Relaxed structures from a DFT study of one Kr atom in amorphous SiBCN with 8% H (modelled as Si28B24N54C8H10)

They can include metastable forms, forms that only their symmetry keeps from distorting, and reference structures, such as a clean host or a free molecule. Many lattices were held, and may come from another functional. Learned potentials proposed many of the starting structures, and made any amorphous part.

A cell of the film with one added Kr (24 B, 8 C, 10 H, 1 Kr, 54 N and 28 Si atoms), relaxed in r2SCAN+rVV10:
125
Lattice="10.8446 0.0363 -0.2325 0.0377 11.1321 0.0623 -0.2344 0.0622 10.9848" pbc="T T T"
N 6.143 0.535 0.014
N 4.602 4.031 0.1
N 8.014 6.865 0.136
H 8.746 0.963 0.158
N 3.844 1.128 0.261
B 2.183 7.219 0.281
Si 3.337 2.862 0.402
N 8.331 1.817 0.52
C 7.36 4.076 0.524
N 3.615 7.66 0.5
H 0.2 7.685 0.804
B 5.826 4.551 0.854
N 1.157 8.006 0.944
C 1.69 11.072 1.157
B 6.223 9.021 1.279
Si 5.209 0.333 1.423
N 5.764 5.714 1.737
Si 7.284 6.701 1.662
N 5.062 9.787 1.735
Si 1.26 9.467 1.908
B 8.109 4.286 1.979
Si 7.765 1.666 2.147
N 2.782 2.576 2.063
Si 3.934 8.467 2.082
N 6.97 8.289 2.267
Si 1.975 1.06 2.464
N 8.258 5.632 2.538
N 8.619 0.288 2.577
N 6.069 1.201 2.59
N 8.383 3.156 2.873
H 2.715 5.268 2.941
N 2.652 9.178 2.893
H 8.099 10.619 2.923
N 0.01 9.681 3.077
Si 10.175 0.134 3.217
Si 4.925 5.732 3.239
N 0.477 1.421 3.336
N 3.527 4.795 3.332
N 4.46 7.366 3.349
Si 3.319 3.144 3.617
B 6.695 8.332 3.702
Si 7.69 5.767 4.142
Si 5.329 0.922 4.177
B 2.76 9.889 4.172
C 3.465 0.19 4.276
N 6.081 5.096 4.421
B 0.673 2.321 4.452
N 4.738 2.577 4.488
N 7.385 7.395 4.51
N 5.691 9.055 4.509
Si 8.791 3.324 4.594
B 4.636 8.092 4.615
N 2.054 2.693 4.751
Si 0.042 9.251 4.801
H 10.411 7.004 4.948
N 8.938 5.023 5.001
C 9.983 10.872 5.034
N 10.413 2.716 5.218
N 10.059 7.927 5.185
N 7.332 2.825 5.34
Si 5.813 3.658 5.342
C 1.786 9.096 5.306
N 6.664 11.154 5.256
H 6.961 7.404 5.438
B 6.068 9.872 5.62
Si 2.735 1.347 5.737
H 2.635 4.061 5.704
N 3.941 7.898 5.839
Si 8.374 10.859 5.816
B 2.491 7.863 6.018
H 7.414 2.148 6.085
N 2.904 4.888 6.245
B 9.051 7.973 6.184
N 1.373 0.387 6.291
Si 10.538 0.98 6.328
B 8.945 5.337 6.405
B 1.994 10.175 6.388
N 8.409 9.245 6.554
N 8.725 6.685 6.907
N 8.814 0.919 6.953
Si 10.693 3.557 6.99
N 5.108 3.821 6.967
B 1.851 5.574 6.955
N 5.868 9.43 7.039
N 9.118 4.137 7.237
B 3.905 4.635 7.245
N 2.128 6.998 7.196
Si 4.323 8.798 7.286
N 3.095 9.998 7.291
H 5.693 0.617 7.536
C 3.393 1.815 7.485
B 4.896 2.449 7.47
N 6.038 1.57 7.645
N 0.896 4.791 7.777
N 0.281 2.074 7.919
Si 7.396 9.316 7.891
Si 7.687 1.308 8.219
B 8.158 6.657 8.226
B 3.193 6.771 8.215
Si 3.258 0.137 8.306
B 8.354 4.053 8.454
Si 1.797 2.027 8.725
C 3.488 5.264 8.697
N 4.045 7.85 8.678
N 7.673 7.9 8.841
N 7.948 5.372 8.9
Kr 0.061 9.149 8.945
N 7.506 10.746 8.922
N 8.005 2.804 9.174
Si 1.84 4.832 9.335
N 4.631 10.931 9.311
N 2.012 0.475 9.454
B 4.419 5.048 9.94
Si 6.171 10.472 9.943
N 1.962 3.217 10.034
N 5.467 6.041 10.082
B 7.311 7.951 10.233
B 4.642 0.721 10.32
Si 7.114 5.556 10.342
Si 4.693 7.628 10.26
N 1.44 6.1 10.493
B 7.706 2.906 10.642
H 0.426 6.087 10.638
C 6.123 8.82 10.714
B 2.201 0.418 10.898

A cell of the film with one added Kr (24 B, 8 C, 10 H, 1 Kr, 54 N and 28 Si atoms), relaxed in r2SCAN+rVV10:
125
Lattice="10.8446 0.0363 -0.2325 0.0377 11.1321 0.0623 -0.2344 0.0622 10.9848" pbc="T T T"
N 6.255 0.465 0.07
N 4.567 4.098 0.099
H 8.768 0.972 0.19
N 8.03 6.848 0.168
B 2.191 7.26 0.244
N 4.08 1.286 0.383
Si 3.381 2.843 0.364
N 3.616 7.682 0.495
N 8.385 1.836 0.565
C 7.334 4.066 0.552
H 0.197 7.791 0.658
N 1.153 8.095 0.846
B 5.798 4.586 0.85
C 1.281 11.107 1.009
B 6.231 9.03 1.298
Si 5.247 0.382 1.454
N 5.746 5.758 1.729
Si 7.273 6.705 1.681
N 5.087 9.809 1.752
Si 1.207 9.477 1.919
N 2.607 2.624 1.983
B 8.073 4.276 2.01
Si 1.535 1.301 2.077
Si 3.933 8.519 2.074
Si 7.772 1.656 2.179
N 6.98 8.292 2.287
N 8.593 0.25 2.596
H 2.859 5.073 2.604
N 8.209 5.618 2.569
N 6.107 1.201 2.655
N 2.658 9.341 2.81
N 8.376 3.153 2.901
H 8.034 10.623 2.976
Kr 0.502 5.645 3.062
N -0.016 9.646 3.107
Si 10.127 0.09 3.248
N 3.583 4.694 3.211
Si 4.905 5.743 3.231
N 0.348 1.46 3.293
N 4.394 7.381 3.352
Si 3.295 3.063 3.579
B 6.729 8.339 3.722
Si 5.361 0.891 4.232
Si 7.662 5.77 4.173
B 2.819 9.965 4.173
N 6.045 5.114 4.435
C 3.638 0.11 4.459
B 0.653 2.315 4.455
N 4.713 2.555 4.501
N 7.422 7.405 4.536
N 5.716 9.045 4.516
Si 8.768 3.319 4.615
B 4.644 8.098 4.616
N 2.048 2.62 4.726
Si 0.081 9.238 4.837
N 8.899 5.014 5.033
H 10.482 6.997 5.038
C 10.016 10.859 5.066
N 10.412 2.731 5.216
N 7.305 2.814 5.35
Si 5.786 3.655 5.331
N 10.116 7.918 5.253
C 1.835 9.106 5.285
N 6.736 11.115 5.293
H 7.007 7.438 5.468
B 6.096 9.852 5.638
Si 2.793 1.3 5.731
H 2.649 4.054 5.677
N 3.972 7.887 5.851
Si 8.414 10.838 5.865
B 2.523 7.867 6.003
H 7.362 2.152 6.111
N 2.913 4.883 6.216
B 9.105 7.963 6.246
N 1.407 0.373 6.304
Si 10.572 0.969 6.347
B 8.937 5.326 6.432
B 2.039 10.163 6.395
N 8.483 9.236 6.624
B 1.863 5.577 6.931
N 8.757 6.673 6.948
N 8.854 0.912 6.988
Si 10.693 3.565 6.973
N 5.105 3.811 6.969
N 5.904 9.394 7.056
B 3.907 4.631 7.231
N 2.136 7.001 7.179
N 9.117 4.119 7.255
Si 4.353 8.776 7.296
N 3.112 9.971 7.337
C 3.41 1.805 7.52
B 4.914 2.446 7.488
H 5.713 0.612 7.551
N 6.058 1.566 7.656
N 0.908 4.792 7.757
N 0.306 2.088 7.895
Si 7.428 9.3 7.925
Si 7.706 1.294 8.243
B 3.196 6.773 8.206
Si 3.299 0.118 8.328
B 8.197 6.644 8.268
B 8.37 4.036 8.485
Si 1.834 2.07 8.654
C 3.492 5.267 8.677
N 4.054 7.838 8.688
N 7.982 5.356 8.939
N 7.72 7.891 8.881
N 7.512 10.734 8.935
N 8.015 2.79 9.206
Si 1.848 4.839 9.323
N 1.916 0.444 9.355
N 4.638 10.976 9.384
B 4.418 5.068 9.927
N 1.982 3.2 10.001
Si 6.182 10.445 9.969
N 5.487 6.041 10.069
Si 4.707 7.621 10.269
B 7.328 7.933 10.264
B 4.735 0.77 10.405
Si 7.125 5.545 10.368
N 1.447 6.115 10.483
B 1.521 0.193 10.615
H 0.433 6.103 10.628
B 7.712 2.901 10.678
C 6.13 8.793 10.73

A cell of the film with one added Kr (24 B, 8 C, 10 H, 1 Kr, 54 N and 28 Si atoms), relaxed in r2SCAN+rVV10:
125
Lattice="10.8446 0.0363 -0.2325 0.0377 11.1321 0.0623 -0.2344 0.0622 10.9848" pbc="T T T"
N 6.135 0.528 0.01
N 4.593 4.027 0.093
H 8.744 0.958 0.162
N 3.834 1.121 0.246
N 8.012 6.853 0.152
B 2.172 7.256 0.214
Si 3.331 2.855 0.394
N 8.326 1.81 0.525
C 7.346 4.066 0.53
N 3.611 7.65 0.481
H 0.186 7.816 0.6
B 5.811 4.551 0.847
N 1.145 8.101 0.797
C 1.667 11.102 1.146
B 6.215 9.014 1.28
Si 5.198 0.322 1.418
N 5.744 5.718 1.726
Si 7.262 6.695 1.668
N 5.049 9.776 1.727
Si 1.247 9.49 1.864
B 8.078 4.276 1.991
Si 7.757 1.656 2.15
N 2.784 2.572 2.058
Si 3.921 8.45 2.065
N 6.96 8.284 2.272
Si 1.961 1.07 2.455
N 8.611 0.28 2.58
N 6.062 1.184 2.589
N 8.207 5.619 2.555
H 2.791 5.191 2.827
N 8.369 3.149 2.878
Kr 0.437 5.508 2.867
N 2.627 9.162 2.855
H 8.091 10.618 2.943
N 0.007 9.678 3.059
Si 10.172 0.13 3.21
Si 4.932 5.725 3.243
N 0.468 1.424 3.333
N 3.568 4.758 3.318
N 4.448 7.358 3.343
Si 3.333 3.12 3.617
B 6.688 8.331 3.707
B 2.75 9.871 4.143
Si 5.327 0.898 4.176
Si 7.673 5.768 4.163
C 3.46 0.17 4.261
B 0.673 2.322 4.449
N 6.073 5.092 4.439
N 4.742 2.549 4.502
N 7.381 7.401 4.523
N 5.678 9.055 4.503
Si 8.784 3.32 4.598
B 4.629 8.084 4.607
N 2.059 2.678 4.748
Si 0.047 9.24 4.784
N 8.924 5.019 5.012
H 10.433 6.997 4.966
C 9.987 10.863 5.026
N 10.413 2.719 5.214
N 10.068 7.919 5.186
N 7.332 2.815 5.348
Si 5.811 3.643 5.348
C 1.792 9.082 5.286
N 6.673 11.133 5.262
H 6.967 7.423 5.455
B 6.072 9.855 5.623
Si 2.739 1.331 5.732
H 2.638 4.061 5.69
N 3.945 7.881 5.835
Si 8.387 10.846 5.826
B 2.494 7.852 6.009
H 7.413 2.131 6.085
N 2.907 4.884 6.237
B 9.081 7.968 6.205
N 1.377 0.369 6.288
Si 10.545 0.97 6.325
B 8.949 5.33 6.414
B 2.003 10.158 6.373
N 8.457 9.244 6.59
B 1.851 5.57 6.944
N 8.748 6.68 6.923
N 8.821 0.913 6.956
Si 10.694 3.55 6.98
N 5.103 3.806 6.971
N 5.893 9.392 7.038
N 9.12 4.127 7.242
B 3.903 4.626 7.24
N 2.123 6.995 7.191
Si 4.336 8.779 7.278
N 3.106 9.981 7.276
H 5.695 0.605 7.545
C 3.393 1.796 7.485
B 4.894 2.434 7.472
N 6.039 1.559 7.65
N 0.896 4.784 7.763
N 0.286 2.066 7.905
Si 7.421 9.307 7.907
Si 7.69 1.301 8.222
B 8.188 6.651 8.245
B 3.189 6.765 8.209
Si 3.251 0.114 8.302
B 8.363 4.045 8.462
Si 1.796 2.012 8.717
C 3.484 5.257 8.69
N 4.049 7.838 8.671
N 7.969 5.366 8.916
N 7.712 7.898 8.863
N 7.508 10.741 8.929
N 8.005 2.797 9.179
Si 1.834 4.827 9.322
N 4.626 10.914 9.307
N 1.993 0.448 9.441
B 4.417 5.04 9.93
Si 6.168 10.461 9.943
N 1.956 3.209 10.025
N 5.471 6.028 10.073
B 7.323 7.943 10.248
B 4.636 0.709 10.311
Si 7.118 5.546 10.349
Si 4.696 7.615 10.252
N 1.428 6.114 10.458
B 7.699 2.898 10.647
H 0.413 6.11 10.591
C 6.126 8.809 10.715
B 2.189 0.417 10.886

A cell of the film with one added Kr (24 B, 8 C, 10 H, 1 Kr, 54 N and 28 Si atoms), relaxed in r2SCAN+rVV10:
125
Lattice="10.8446 0.0363 -0.2325 0.0377 11.1321 0.0623 -0.2344 0.0622 10.9848" pbc="T T T"
N 6.241 0.486 0.058
N 4.552 4.119 0.088
H 8.754 0.994 0.18
N 8.016 6.869 0.157
B 2.177 7.283 0.233
N 4.065 1.308 0.372
Si 3.366 2.864 0.353
C 7.319 4.087 0.541
N 3.602 7.703 0.484
N 8.371 1.857 0.555
H 0.183 7.818 0.642
B 5.782 4.608 0.838
N 1.139 8.118 0.835
C 1.261 11.131 0.996
B 6.217 9.051 1.287
Si 5.233 0.404 1.443
N 5.73 5.78 1.718
Si 7.257 6.727 1.67
N 5.073 9.831 1.741
Si 1.192 9.502 1.908
N 2.591 2.645 1.971
B 8.056 4.297 1.999
Si 1.512 1.328 2.06
Si 3.918 8.542 2.063
Si 7.757 1.677 2.168
N 6.966 8.313 2.277
N 8.578 0.271 2.586
N 6.093 1.223 2.644
H 2.839 5.098 2.601
N 8.192 5.64 2.558
N 2.644 9.367 2.798
N 8.361 3.175 2.89
Kr 0.473 5.621 3.027
H 8.017 10.648 2.971
N -0.031 9.668 3.096
Si 10.112 0.112 3.237
N 3.567 4.715 3.2
Si 4.889 5.765 3.22
N 0.332 1.483 3.281
N 4.378 7.403 3.341
Si 3.279 3.084 3.568
B 6.715 8.36 3.712
Si 5.346 0.912 4.222
Si 7.646 5.791 4.162
B 2.806 9.987 4.163
B 0.638 2.337 4.444
N 6.03 5.135 4.425
C 3.626 0.129 4.452
N 4.698 2.576 4.49
N 7.407 7.427 4.526
N 5.702 9.066 4.504
Si 8.754 3.341 4.604
B 4.63 8.12 4.605
N 2.034 2.64 4.716
Si 0.067 9.259 4.825
N 8.884 5.035 5.022
H 10.465 7.017 5.021
C 10.002 10.88 5.055
N 10.398 2.755 5.204
N 10.101 7.938 5.238
N 7.291 2.836 5.339
Si 5.771 3.676 5.319
C 1.822 9.127 5.273
N 6.723 11.136 5.283
H 6.992 7.459 5.458
B 6.082 9.873 5.627
Si 2.78 1.321 5.72
H 2.635 4.075 5.665
N 3.958 7.908 5.84
Si 8.4 10.859 5.854
B 2.51 7.889 5.993
H 7.347 2.174 6.1
N 2.899 4.903 6.205
B 9.092 7.984 6.234
N 1.394 0.393 6.294
Si 10.559 0.988 6.338
B 8.924 5.347 6.421
B 2.025 10.183 6.385
N 8.47 9.257 6.614
B 1.849 5.598 6.92
N 8.743 6.694 6.937
N 8.841 0.933 6.977
Si 10.679 3.587 6.96
N 5.091 3.832 6.958
N 5.891 9.415 7.046
N 9.104 4.14 7.244
B 3.893 4.652 7.22
N 2.122 7.022 7.168
Si 4.339 8.797 7.286
N 3.098 9.991 7.327
H 5.7 0.633 7.539
C 3.397 1.826 7.509
B 4.9 2.467 7.478
N 6.044 1.587 7.645
N 0.894 4.813 7.746
N 0.293 2.11 7.883
Si 7.415 9.32 7.914
Si 7.692 1.315 8.233
B 3.182 6.794 8.195
Si 3.284 0.139 8.318
B 8.183 6.665 8.257
B 8.357 4.057 8.474
Si 1.82 2.092 8.642
C 3.478 5.288 8.666
N 4.041 7.858 8.677
N 7.969 5.378 8.928
N 7.707 7.912 8.871
N 7.498 10.755 8.924
N 8.001 2.811 9.195
N 1.901 0.466 9.344
Si 1.834 4.861 9.31
N 4.624 10.997 9.373
B 4.404 5.089 9.915
N 1.967 3.222 9.99
Si 6.168 10.466 9.958
N 5.473 6.062 10.059
Si 4.693 7.642 10.258
B 7.315 7.955 10.253
B 4.72 0.791 10.394
Si 7.112 5.565 10.357
N 1.431 6.141 10.467
B 1.502 0.215 10.602
H 0.416 6.136 10.601
B 7.698 2.922 10.668
C 6.116 8.814 10.719

A cell of the film with one added Kr (24 B, 8 C, 10 H, 1 Kr, 54 N and 28 Si atoms), relaxed in r2SCAN+rVV10:
125
Lattice="10.8446 0.0363 -0.2325 0.0377 11.1321 0.0623 -0.2344 0.0622 10.9848" pbc="T T T"
N 6.253 0.463 0.093
N 4.562 4.091 0.13
H 8.762 0.967 0.208
N 8.015 6.848 0.177
B 2.191 7.212 0.335
N 4.078 1.286 0.414
Si 3.373 2.841 0.397
N 3.606 7.682 0.534
N 8.383 1.833 0.584
C 7.332 4.063 0.57
B 5.796 4.573 0.881
H 0.202 7.641 0.891
N 1.155 7.981 1.024
C 1.307 11.063 1.051
B 6.225 9.027 1.319
Si 5.246 0.382 1.479
Si 7.274 6.698 1.699
N 5.746 5.739 1.764
N 5.085 9.81 1.78
N 2.6 2.617 2.014
B 8.085 4.274 2.022
Si 1.208 9.44 1.985
Si 1.554 1.267 2.122
Si 3.932 8.525 2.112
Si 7.769 1.653 2.198
N 6.973 8.285 2.305
N 8.588 0.245 2.617
N 8.235 5.62 2.577
N 6.103 1.204 2.677
H 2.731 5.163 2.788
N 8.374 3.15 2.918
N 2.667 9.345 2.867
H 8.025 10.622 2.999
N -0.027 9.636 3.147
Si 10.119 0.082 3.277
N 0.347 1.444 3.32
N 3.515 4.733 3.279
Si 4.881 5.74 3.254
N 4.39 7.38 3.38
Si 3.269 3.081 3.607
B 6.718 8.33 3.74
Si 7.663 5.758 4.177
B 2.813 9.97 4.221
Si 5.35 0.903 4.254
N 6.04 5.107 4.444
C 3.628 0.118 4.498
B 0.641 2.302 4.482
N 4.701 2.572 4.504
N 7.406 7.389 4.548
N 5.71 9.037 4.542
Si 8.762 3.312 4.633
B 4.635 8.095 4.646
N 2.032 2.621 4.755
Si 0.062 9.233 4.874
N 8.903 5.006 5.042
H 10.432 6.985 5.014
C 9.999 10.854 5.095
N 10.399 2.716 5.245
Si 5.776 3.657 5.347
N 10.088 7.908 5.262
C 1.815 9.106 5.328
N 6.714 11.125 5.308
N 7.295 2.813 5.366
H 6.98 7.409 5.474
H 2.632 4.042 5.714
B 6.075 9.859 5.656
Si 2.774 1.304 5.764
N 3.955 7.892 5.879
Si 8.389 10.837 5.878
B 2.507 7.864 6.036
H 7.354 2.158 6.134
B 9.059 7.951 6.239
N 1.389 0.377 6.332
N 2.895 4.87 6.253
Si 10.552 0.968 6.373
B 8.921 5.318 6.444
B 2.017 10.167 6.432
N 8.425 9.223 6.61
N 8.835 0.905 7.008
Si 10.679 3.561 7.008
N 5.096 3.811 6.988
B 1.849 5.568 6.967
N 8.717 6.664 6.952
N 5.867 9.421 7.079
N 2.13 6.99 7.207
N 9.1 4.116 7.272
B 3.896 4.625 7.26
Si 4.327 8.784 7.326
N 3.089 9.978 7.374
C 3.397 1.811 7.543
B 4.903 2.447 7.508
H 5.699 0.61 7.563
N 6.044 1.564 7.674
N 0.892 4.789 7.798
N 0.289 2.084 7.932
Si 7.392 9.296 7.931
B 3.188 6.766 8.233
Si 7.69 1.287 8.264
B 8.152 6.636 8.27
Si 3.292 0.128 8.358
B 8.348 4.032 8.499
Si 1.822 2.074 8.687
C 3.483 5.262 8.708
N 4.037 7.838 8.716
N 7.948 5.35 8.946
N 7.668 7.88 8.882
Kr 0.064 8.997 8.968
N 7.5 10.725 8.951
N 8.001 2.784 9.223
N 1.93 0.467 9.402
Si 1.841 4.834 9.36
N 4.633 10.982 9.408
N 1.973 3.2 10.035
B 4.406 5.065 9.96
Si 6.173 10.443 9.991
N 5.469 6.043 10.1
Si 4.69 7.623 10.297
B 7.303 7.929 10.272
B 4.73 0.771 10.431
Si 7.107 5.542 10.384
N 1.446 6.095 10.537
B 1.542 0.187 10.659
B 7.707 2.896 10.696
H 0.433 6.076 10.686
C 6.114 8.793 10.751

A cell of the film with one added Kr (24 B, 8 C, 10 H, 1 Kr, 54 N and 28 Si atoms), relaxed in r2SCAN+rVV10:
125
Lattice="11.104 -0.0794 -0.009 -0.0814 11.1302 0.3757 -0.0096 0.3697 10.8631" pbc="T T T"
Si 5.937 3.829 0.317
N 5.597 5.483 0.297
N 10.893 7.179 0.255
C 2.48 7.533 0.476
N 3.846 10.141 0.509
N 9.076 8.935 0.554
B 8.114 7.812 0.722
N 10.786 3.319 0.755
N 2.269 4.775 0.784
N 10.934 10.303 1.157
H 5.464 5.826 1.256
B 2.199 6.139 1.261
Si 5.731 8.333 1.263
B 9.461 10.136 1.291
C 2.141 1.729 1.379
Si 3.919 2.251 1.394
Si 1.317 3.41 1.439
B 4.818 10.802 1.422
Si 2.928 9.003 1.595
N 8.944 0.018 1.774
Si 10.685 6.449 1.807
N 7.148 7.489 1.805
N 4.614 0.788 1.871
N 6.118 3.349 1.924
B 9.955 3.627 1.926
C 6.006 10.001 1.917
N 9.556 5.002 2.171
N 1.26 6.347 2.386
B 0.466 9.943 2.364
C 4.306 8.199 2.494
N 1.912 10.018 2.609
B 5.058 4.2 2.723
Si 2.079 0.539 2.826
N 3.893 3.364 2.764
N 9.908 7.487 2.828
Si 7.357 10.719 2.882
B 6.969 2.803 2.965
N 9.903 2.621 3.102
B 5.034 9.425 3.107
B 8.463 5.063 3.214
N 5.242 5.461 3.179
Si 10.023 0.103 3.26
B 0.175 2.317 3.322
N 1.148 3.391 3.255
N 0.463 0.962 3.444
B 9.575 8.771 3.367
N 10.646 9.672 3.489
Si 4.911 0.674 3.601
C 6.762 1.224 3.586
N 7.811 3.816 3.599
Si 7.317 7.453 3.597
Si 4.45 6.812 3.721
B 1.493 6.558 3.794
C 8.134 9.069 3.887
Si 2.759 2.948 3.957
B 9.832 6.599 3.975
N 3.188 1.209 4.07
N 8.427 6.174 4.171
N 4.892 10.092 4.404
N 2.833 6.554 4.516
N 8.927 0.109 4.616
Si 9.114 3.124 4.574
C 0.15 6.371 4.635
N 5.86 7.545 4.562
B 7.83 1.119 4.737
H 5.977 4.069 4.995
B 8.111 9.956 5.128
Si 0.635 4.581 5.161
N 2.324 3.893 5.333
Si 5.646 8.943 5.537
N 8.148 2.181 5.657
N 10.247 3.816 5.671
N 5.957 3.574 5.895
Si 2.875 5.435 5.858
H 0.774 9.184 6.141
N 7.093 9.728 6.115
B 7.334 3.192 6.309
Si 0.143 6.926 6.448
Kr 0.893 0.9 6.696
N 4.346 5.375 6.677
N 1.216 5.534 6.767
B 5.082 4.077 6.881
H 8.917 6.7 6.869
N 4.799 8.287 6.869
N 0.723 8.518 6.914
H 7.067 10.24 6.993
Si 9.659 4.498 7.222
N 9.783 6.239 7.155
N 7.994 4.009 7.361
H 4.131 8.881 7.364
Si 4.891 6.728 7.631
H 4.567 1.017 7.846
B 1.052 4.836 8.098
N 5.355 3.525 8.219
N 10.889 4.111 8.455
Si 6.792 4.482 8.546
N 6.324 6.199 8.477
Si 1.174 8.948 8.561
N 4.271 1.247 8.796
N 2.271 5.079 8.821
B 2.443 6.505 8.864
N 3.726 7.049 8.852
N 2.816 9.639 9.007
N 1.251 7.319 9.146
B 4.67 2.603 9.166
H 8.531 7.52 9.606
N 11.022 9.603 9.603
N 10.38 1.488 9.698
H 9.364 1.415 9.761
Si 11.015 3.102 9.918
Si 3.174 11.099 9.889
N 1.785 0.641 9.955
Si 3.723 8.361 9.966
N 1.607 3.044 10.076
N 7.281 3.969 10.11
Si 6.328 6.926 10.08
Si 2.808 4.275 10.207
N 7.967 7.321 10.431
N 5.409 8.396 10.417
Si 0.129 11.238 10.399
H 8.097 4.455 10.494
C 4.378 3.311 10.576
B 1.126 7.586 10.563
B 10.299 8.801 10.678
B 1.886 1.816 10.781

A cell of the film with one added Kr (24 B, 8 C, 10 H, 1 Kr, 54 N and 28 Si atoms), relaxed in r2SCAN+rVV10:
125
Lattice="11.104 -0.0794 -0.009 -0.0814 11.1302 0.3757 -0.0096 0.3697 10.8631" pbc="T T T"
N 10.892 7.187 0.247
Si 5.936 3.865 0.332
N 5.649 5.522 0.331
C 2.473 7.51 0.477
N 9.088 8.952 0.541
N 3.796 10.058 0.563
N 10.758 3.298 0.737
B 8.121 7.831 0.705
N 2.22 4.778 0.783
N 10.948 10.336 1.129
Si 5.727 8.323 1.247
C 2.126 1.719 1.339
H 5.571 5.856 1.298
B 2.178 6.133 1.263
B 9.47 10.161 1.265
Si 3.902 2.27 1.38
Si 1.29 3.395 1.419
B 4.791 10.78 1.403
Si 2.908 8.944 1.63
N 8.937 0.036 1.743
N 4.613 0.8 1.813
Si 10.679 6.45 1.798
N 7.156 7.497 1.787
N 6.108 3.346 1.923
B 9.94 3.616 1.915
C 5.995 9.996 1.884
N 9.555 4.997 2.162
B 0.454 9.944 2.34
N 1.251 6.355 2.39
C 4.316 8.157 2.491
N 1.895 9.992 2.615
B 5.054 4.189 2.728
Si 2.056 0.529 2.786
N 3.877 3.371 2.756
N 9.902 7.486 2.817
Si 7.35 10.722 2.845
B 6.967 2.8 2.954
N 9.892 2.61 3.096
B 5.036 9.403 3.073
Si 10.008 0.117 3.237
N 1.133 3.386 3.229
B 8.463 5.061 3.207
N 5.263 5.437 3.206
B 0.167 2.312 3.317
B 9.556 8.776 3.334
N 0.456 0.957 3.442
N 10.62 9.682 3.449
Si 4.908 0.662 3.544
C 6.76 1.22 3.551
N 7.808 3.815 3.589
Si 7.318 7.451 3.582
Si 4.461 6.789 3.73
B 1.492 6.556 3.795
Si 2.736 2.939 3.933
C 8.118 9.078 3.851
N 3.162 1.202 3.993
B 9.831 6.604 3.967
N 8.429 6.175 4.163
N 4.904 10.07 4.353
N 2.837 6.535 4.515
N 8.916 0.11 4.596
Si 9.104 3.119 4.566
C 0.147 6.379 4.632
N 5.871 7.523 4.564
B 7.815 1.118 4.714
H 5.992 4.183 5.029
B 8.11 9.953 5.1
Si 0.622 4.584 5.161
N 2.304 3.876 5.322
Si 5.651 8.929 5.517
N 8.126 2.18 5.644
N 10.235 3.816 5.664
N 5.979 3.647 5.907
Si 2.867 5.413 5.856
H 0.801 9.195 6.131
N 7.108 9.699 6.095
B 7.339 3.209 6.302
Kr 4.736 0.682 6.394
Si 0.146 6.94 6.441
N 4.319 5.354 6.708
N 1.208 5.534 6.755
H 8.918 6.713 6.844
B 5.083 4.07 6.909
N 4.801 8.275 6.854
N 0.741 8.534 6.907
H 7.088 10.21 6.972
N 9.78 6.255 7.143
Si 9.656 4.511 7.213
N 8.006 4.002 7.37
H 4.149 8.877 7.362
Si 4.882 6.72 7.63
B 1.041 4.85 8.089
N 5.373 3.468 8.231
N 10.877 4.132 8.447
Si 6.796 4.466 8.549
N 6.311 6.181 8.482
H 5.202 0.775 8.615
Si 1.188 8.959 8.559
N 2.257 5.102 8.809
B 2.438 6.522 8.854
N 3.725 7.056 8.854
N 2.828 9.648 9.027
N 1.248 7.333 9.137
N 4.458 1.191 9.169
B 4.697 2.633 9.275
N 10.387 1.493 9.641
H 8.538 7.562 9.58
N -0.072 9.695 9.597
H 9.371 1.409 9.688
N 1.795 0.683 9.877
Si 11.001 3.111 9.894
Si 3.722 8.362 9.977
Si 3.185 11.079 9.967
N 1.594 3.074 10.053
N 7.268 3.96 10.119
Si 6.341 6.938 10.068
Si 2.779 4.318 10.205
N 7.976 7.353 10.404
N 5.413 8.407 10.396
Si 0.142 11.256 10.364
H 8.098 4.424 10.502
C 4.343 3.415 10.597
B 1.124 7.583 10.559
B 1.884 1.842 10.734
B 10.306 8.813 10.666
